Relaxed structures: V11Ru

Films of V11Ru with (001) faces were cut to different thicknesses. Each has the bulk's composition, and bare surfaces. Indices refer to the conventional cell of the ordered crystal (Immm). On the cubic axes of the simpler crystal in which V and Ru aren't told apart, (001) is of the type {110}. The in-plane lattice was held at the bulk's, and all atoms relaxed.

V11Ru (Immm), relaxed in PBEsol:
{"group": "Immm", "cell": {"a": 4.194, "b": 5.912, "c": 12.495}, "sites": [["Ru", "2d", 0, 0.5, 0], ["V", "2a", 0, 0, 0], ["V", "4h", 0, 0.2511, 0.5], ["V", "4i", 0, 0, 0.3307], ["V", "4j", 0, 0.5, 0.3346], ["V", "8l", 0, 0.2495, 0.1667]]}

The (001) surface of V11Ru (Immm), 6.2 Å film, relaxed in r2SCAN:
12
Lattice="5.9633 0 0 0 4.2197 0 0 0 17.2307" pbc="T T F"
V 0 0 6.541
V 2.982 0 6.614
V 1.488 2.11 6.564
V 4.475 2.11 6.564
V 1.497 0 8.615
V 4.466 0 8.615
Ru 0 2.11 8.615
V 2.982 2.11 8.615
V 2.982 0 10.617
V 0 0 10.69
V 1.488 2.11 10.666
V 4.475 2.11 10.666

The (001) surface of V11Ru (Immm), 6.2 Å film, relaxed in PBEsol:
12
Lattice="5.9125 0 0 0 4.1937 0 0 0 17.2307" pbc="T T F"
V 0 0 6.565
V 2.956 0 6.617
V 1.48 2.097 6.572
V 4.432 2.097 6.572
V 1.487 0 8.615
V 4.425 0 8.615
Ru 0 2.097 8.615
V 2.956 2.097 8.615
V 2.956 0 10.614
V 0 0 10.666
V 1.48 2.097 10.659
V 4.432 2.097 10.659

The (001) surface of V11Ru (Immm), 12.5 Å film, relaxed in r2SCAN:
24
Lattice="5.9633 0 0 0 4.2197 0 0 0 23.4778" pbc="T T F"
V 0 0 6.531
V 1.488 2.11 6.595
V 4.475 2.11 6.595
V 2.982 0 6.654
V 1.49 0 8.606
V 4.474 0 8.606
Ru 0 2.11 8.604
V 2.982 2.11 8.608
V 0 0 10.736
V 2.982 0 10.695
V 1.499 2.11 10.71
V 4.464 2.11 10.71
V 2.982 2.11 12.742
V 1.483 0 12.768
V 4.481 0 12.768
V 0 2.11 12.783
V 0 0 14.869
Ru 2.982 0 14.873
V 1.492 2.11 14.872
V 4.471 2.11 14.872
V 0 2.11 16.824
V 1.494 0 16.883
V 4.47 0 16.883
V 2.982 2.11 16.947

The (001) surface of V11Ru (Immm), 12.5 Å film, relaxed in PBEsol:
24
Lattice="5.9125 0 0 0 4.1937 0 0 0 23.4778" pbc="T T F"
V 0 0 6.57
V 1.478 2.097 6.617
V 4.434 2.097 6.617
V 2.956 0 6.67
V 1.483 0 8.625
V 4.429 0 8.625
Ru 0 2.097 8.625
V 2.956 2.097 8.631
V 0 0 10.731
V 2.956 0 10.707
V 1.489 2.097 10.719
V 4.424 2.097 10.719
V 2.956 2.097 12.746
V 1.468 0 12.759
V 4.445 0 12.759
V 0 2.097 12.771
V 0 0 14.846
Ru 2.956 0 14.853
V 1.473 2.097 14.853
V 4.44 2.097 14.853
V 0 2.097 16.808
V 1.478 0 16.861
V 4.435 0 16.861
V 2.956 2.097 16.908

The (001) surface of V11Ru (Immm), 18.7 Å film, relaxed in r2SCAN:
36
Lattice="5.9633 0 0 0 4.2197 0 0 0 29.7249" pbc="T T F"
V 0 0 6.515
V 2.982 0 6.629
V 1.486 2.11 6.575
V 4.477 2.11 6.575
V 1.49 0 8.585
V 4.473 0 8.585
Ru 0 2.11 8.587
V 2.982 2.11 8.589
V 0 0 10.716
V 2.982 0 10.671
V 1.497 2.11 10.686
V 4.466 2.11 10.686
V 2.982 2.11 12.723
V 1.489 0 12.767
V 4.474 0 12.767
V 0 2.11 12.783
V 0 0 14.862
Ru 2.982 0 14.862
V 1.485 2.11 14.862
V 4.478 2.11 14.862
V 0 2.11 16.942
V 1.489 0 16.958
V 4.474 0 16.958
V 2.982 2.11 17.002
V 0 0 19.009
V 1.497 2.11 19.038
V 4.466 2.11 19.038
V 2.982 0 19.054
V 1.49 0 21.139
V 4.473 0 21.139
Ru 0 2.11 21.138
V 2.982 2.11 21.136
V 2.982 0 23.096
V 0 0 23.21
V 1.486 2.11 23.15
V 4.477 2.11 23.15

The (001) surface of V11Ru (Immm), 18.7 Å film, relaxed in PBEsol:
36
Lattice="5.9125 0 0 0 4.1937 0 0 0 29.7249" pbc="T T F"
V 0 0 6.579
V 1.476 2.097 6.623
V 4.436 2.097 6.623
V 2.956 0 6.67
V 1.483 0 8.628
V 4.429 0 8.628
Ru 0 2.097 8.63
V 2.956 2.097 8.629
V 0 0 10.735
V 2.956 0 10.705
V 1.487 2.097 10.718
V 4.426 2.097 10.718
V 2.956 2.097 12.749
V 1.474 0 12.778
V 4.438 0 12.778
V 0 2.097 12.793
V 0 0 14.862
Ru 2.956 0 14.862
V 1.468 2.097 14.862
V 4.444 2.097 14.862
V 1.474 0 16.947
V 4.438 0 16.947
V 0 2.097 16.932
V 2.956 2.097 16.976
V 0 0 18.99
V 2.956 0 19.02
V 1.487 2.097 19.007
V 4.426 2.097 19.007
V 1.483 0 21.097
V 4.429 0 21.097
Ru 0 2.097 21.095
V 2.956 2.097 21.096
V 0 0 23.146
V 2.956 0 23.055
V 1.476 2.097 23.102
V 4.436 2.097 23.102
